Relaxed structures from a DFT study of these cases:
- Rh (Fm-3m)
- pseudomorphic Rh on bare WC(0001), ending in W

They can include metastable forms and reference structures, such as a clean host or a free molecule. Learned potentials proposed many of the starting structures, and made any amorphous part.

Whole layers (C3RhW4), relaxed in r2SCAN+rVV10 with the first 3 atoms held:
8
Lattice="2.5176 1.4536 0 -2.5176 1.4536 0 0 0 30.5" pbc="T T F"
W 0 0 2
C -0.839 1.454 3.416
W 0 0 4.833
C -0.839 1.454 6.249
W 0 0 7.672
C -0.839 1.454 9.077
W 0 0 10.493
Rh 0.84 1.454 12.517

Whole layers (C3RhW4), relaxed in r2SCAN+rVV10 with the first 3 atoms held:
8
Lattice="2.5176 1.4536 0 -2.5176 1.4536 0 0 0 30.5" pbc="T T F"
W 0 0 2
C -0.839 1.454 3.416
W 0 0 4.833
C -0.839 1.454 6.247
W 0 0 7.669
C -0.839 1.454 9.082
W 0 0 10.486
Rh -0.84 1.453 12.472

Whole layers (C3RhW4), relaxed in PBEsol with the first 3 atoms held:
8
Lattice="2.5176 1.4536 0 -2.5176 1.4536 0 0 0 30.5" pbc="T T F"
W 0 0 2
C -0.839 1.454 3.416
W 0 0 4.833
C -0.839 1.454 6.242
W 0.001 0 7.661
C -0.839 1.454 9.068
W 0.001 0 10.471
Rh -0.839 1.454 12.449

Whole layers (C3RhW4), relaxed in rev-vdW-DF2 with the first 3 atoms held:
8
Lattice="2.5176 1.4536 0 -2.5176 1.4536 0 0 0 30.5" pbc="T T F"
W 0 0 2
C -0.839 1.454 3.416
W 0 0 4.833
C -0.839 1.454 6.253
W 0 0 7.682
C -0.839 1.454 9.1
W 0 0 10.513
Rh -0.839 1.454 12.514

Whole layers (C3RhW4), relaxed in RPBE with the first 3 atoms held:
8
Lattice="2.5176 1.4536 0 -2.5176 1.4536 0 0 0 30.5" pbc="T T F"
W 0 0 2
C -0.839 1.454 3.416
W 0 0 4.833
C -0.839 1.453 6.266
W 0 2.906 7.704
C -0.84 1.452 9.134
W -0.001 2.906 10.554
Rh -0.84 1.452 12.585

Whole layers (C3Rh2W4, net moment 1.6 μB), relaxed in r2SCAN+rVV10 with the first 3 atoms held:
9
Lattice="2.5176 1.4536 0 -2.5176 1.4536 0 0 0 30.5" pbc="T T F"
W 0 0 2
C -0.839 1.454 3.416
W 0 0 4.833
C -0.839 1.454 6.246
W 0 0 7.671
C -0.839 1.454 9.085
W 0 0 10.486
Rh -0.839 1.454 12.576
Rh 0.839 1.454 14.71

Whole layers (C3Rh2W4, net moment 1.7 μB), relaxed in r2SCAN+rVV10 with the first 3 atoms held:
9
Lattice="2.5176 1.4536 0 -2.5176 1.4536 0 0 0 30.5" pbc="T T F"
W 0 0 2
C -0.839 1.454 3.416
W 0 0 4.833
C -0.839 1.454 6.244
W 0 0 7.673
C -0.839 1.454 9.078
W 0 0 10.488
Rh -0.839 1.454 12.554
Rh 0 0 14.632

Whole layers (C3Rh2W4, net moment 1.8 μB), relaxed in r2SCAN+rVV10 with the first 3 atoms held:
9
Lattice="2.5176 1.4536 0 -2.5176 1.4536 0 0 0 30.5" pbc="T T F"
W 0 0 2
C -0.839 1.454 3.416
W 0 0 4.833
C -0.839 1.454 6.25
W 0 0 7.671
C -0.839 1.454 9.087
W 0 0 10.489
Rh 0.839 1.454 12.633
Rh -0.84 1.454 14.74

Whole layers (C3Rh2W4, net moment 1.7 μB), relaxed in r2SCAN+rVV10 with the first 3 atoms held:
9
Lattice="2.5176 1.4536 0 -2.5176 1.4536 0 0 0 30.5" pbc="T T F"
W 0 0 2
C -0.839 1.454 3.416
W 0 0 4.833
C -0.839 1.454 6.251
W 0 0 7.671
C -0.839 1.454 9.083
W 0 0 10.489
Rh 0.839 1.454 12.605
Rh 0 0 14.658

Whole layers (C3Rh2W4, net moment 1.1 μB), relaxed in PBEsol with the first 3 atoms held:
9
Lattice="2.5176 1.4536 0 -2.5176 1.4536 0 0 0 30.5" pbc="T T F"
W 0 0 2
C -0.839 1.454 3.416
W 0 0 4.833
C -0.839 1.454 6.238
W 0 0.001 7.664
C -0.84 1.455 9.064
W -0.001 0.001 10.472
Rh -0.84 1.455 12.531
Rh -0.001 0.002 14.598

Whole layers (C3Rh2W4, net moment 1.1 μB), relaxed in rev-vdW-DF2 with the first 3 atoms held:
9
Lattice="2.5176 1.4536 0 -2.5176 1.4536 0 0 0 30.5" pbc="T T F"
W 0 0 2
C -0.839 1.454 3.416
W 0 0 4.833
C -0.839 1.453 6.25
W 0 0 7.686
C -0.839 1.453 9.097
W -2.517 1.453 10.515
Rh -0.839 1.453 12.593
Rh 0 2.907 14.703

Whole layers (C3Rh2W4, net moment 1.2 μB), relaxed in RPBE with the first 3 atoms held:
9
Lattice="2.5176 1.4536 0 -2.5176 1.4536 0 0 0 30.5" pbc="T T F"
W 0 0 2
C -0.839 1.454 3.416
W 0 0 4.833
C -0.839 1.453 6.262
W 0 2.907 7.707
C -0.839 1.453 9.131
W 0 2.906 10.556
Rh -0.839 1.453 12.665
Rh 0 2.906 14.827

Whole layers (C3Rh3W4, net moment 2.9 μB), relaxed in r2SCAN+rVV10 with the first 3 atoms held:
10
Lattice="2.5176 1.4536 0 -2.5176 1.4536 0 0 0 30.5" pbc="T T F"
W 0 0 2
C -0.839 1.454 3.416
W 0 0 4.833
C -0.839 1.453 6.244
W 0 2.907 7.672
C -0.839 1.453 9.079
W 0 2.906 10.486
Rh -0.839 1.452 12.539
Rh 0 2.905 14.736
Rh 0.839 1.452 16.759

Whole layers (C3Rh3W4, net moment 3 μB), relaxed in r2SCAN+rVV10 with the first 3 atoms held:
10
Lattice="2.5176 1.4536 0 -2.5176 1.4536 0 0 0 30.5" pbc="T T F"
W 0 0 2
C -0.839 1.454 3.416
W 0 0 4.833
C -0.839 1.454 6.246
W -2.517 1.453 7.671
C -0.839 1.453 9.081
W -2.517 1.453 10.484
Rh -0.839 1.453 12.549
Rh -2.517 1.453 14.705
Rh -0.839 1.453 16.715

Whole layers (C3Rh3W4, net moment 2.9 μB), relaxed in r2SCAN+rVV10 with the first 3 atoms held:
10
Lattice="2.5176 1.4536 0 -2.5176 1.4536 0 0 0 30.5" pbc="T T F"
W 0 0 2
C -0.839 1.454 3.416
W 0 0 4.833
C -0.839 1.454 6.245
W 0 0 7.671
C -0.839 1.454 9.082
W 0 0.001 10.485
Rh -0.839 1.454 12.549
Rh 0.839 1.454 14.794
Rh -0.001 0.001 16.809

Whole layers (C3Rh3W4, net moment 3 μB), relaxed in r2SCAN+rVV10 with the first 3 atoms held:
10
Lattice="2.5176 1.4536 0 -2.5176 1.4536 0 0 0 30.5" pbc="T T F"
W 0 0 2
C -0.839 1.454 3.416
W 0 0 4.833
C -0.839 1.454 6.246
W -2.517 1.454 7.671
C -0.838 1.454 9.085
W -2.516 1.454 10.484
Rh -0.836 1.454 12.557
Rh 0.847 1.454 14.758
Rh -0.83 1.454 16.766

Whole layers (C3Rh3W4, net moment 2.7 μB), relaxed in r2SCAN+rVV10 with the first 3 atoms held:
10
Lattice="2.5176 1.4536 0 -2.5176 1.4536 0 0 0 30.5" pbc="T T F"
W 0 0 2
C -0.839 1.454 3.416
W 0 0 4.833
C -0.839 1.454 6.25
W 0 0 7.672
C -0.839 1.454 9.079
W 0 0.001 10.492
Rh 0.839 1.455 12.582
Rh 0 0.001 14.749
Rh -0.839 1.455 16.773

Whole layers (C3Rh3W4, net moment 2.8 μB), relaxed in r2SCAN+rVV10 with the first 3 atoms held:
10
Lattice="2.5176 1.4536 0 -2.5176 1.4536 0 0 0 30.5" pbc="T T F"
W 0 0 2
C -0.839 1.454 3.416
W 0 0 4.833
C -0.839 1.453 6.252
W -2.517 1.454 7.671
C -0.838 1.453 9.082
W -2.516 1.453 10.489
Rh 0.845 1.454 12.591
Rh -2.509 1.454 14.707
Rh 0.849 1.454 16.715

Whole layers (C3Rh3W4, net moment 2.8 μB), relaxed in r2SCAN+rVV10 with the first 3 atoms held:
10
Lattice="2.5176 1.4536 0 -2.5176 1.4536 0 0 0 30.5" pbc="T T F"
W 0 0 2
C -0.839 1.454 3.416
W 0 0 4.833
C -0.839 1.454 6.25
W 0 0 7.672
C -0.839 1.454 9.083
W 0 0 10.491
Rh 0.839 1.454 12.593
Rh -0.839 1.453 14.818
Rh 0 0 16.836

Whole layers (C3Rh3W4, net moment 3.1 μB), relaxed in r2SCAN+rVV10 with the first 3 atoms held:
10
Lattice="2.5176 1.4536 0 -2.5176 1.4536 0 0 0 30.5" pbc="T T F"
W 0 0 2
C -0.839 1.454 3.416
W 0 0 4.833
C -0.839 1.454 6.25
W 2.517 1.454 7.671
C -0.84 1.453 9.084
W 2.517 1.454 10.49
Rh 0.834 1.454 12.607
Rh -0.845 1.454 14.786
Rh 0.832 1.454 16.793

Whole layers (C3Rh3W4, net moment 0.5 μB), relaxed in PBEsol with the first 3 atoms held:
10
Lattice="2.5176 1.4536 0 -2.5176 1.4536 0 0 0 30.5" pbc="T T F"
W 0 0 2
C -0.839 1.454 3.416
W 0 0 4.833
C -0.839 1.454 6.24
W 0 0 7.664
C -0.839 1.454 9.068
W 0 0 10.471
Rh -0.839 1.454 12.53
Rh 0 0.001 14.633
Rh -0.839 1.454 16.617

Whole layers (C3Rh3W4, net moment 0.4 μB), relaxed in rev-vdW-DF2 with the first 3 atoms held:
10
Lattice="2.5176 1.4536 0 -2.5176 1.4536 0 0 0 30.5" pbc="T T F"
W 0 0 2
C -0.839 1.454 3.416
W 0 0 4.833
C -0.839 1.454 6.251
W 0 0 7.686
C -0.839 1.454 9.099
W 0 0 10.513
Rh -0.839 1.454 12.59
Rh 0 0 14.73
Rh -0.839 1.454 16.751

Whole layers (C3Rh3W4, net moment 0.9 μB), relaxed in RPBE with the first 3 atoms held:
10
Lattice="2.5176 1.4536 0 -2.5176 1.4536 0 0 0 30.5" pbc="T T F"
W 0 0 2
C -0.839 1.454 3.416
W 0 0 4.833
C -0.839 1.454 6.263
W 0 0 7.707
C -0.839 1.453 9.133
W 0 2.907 10.555
Rh -0.839 1.453 12.662
Rh -2.518 1.453 14.861
Rh -0.839 1.453 16.927
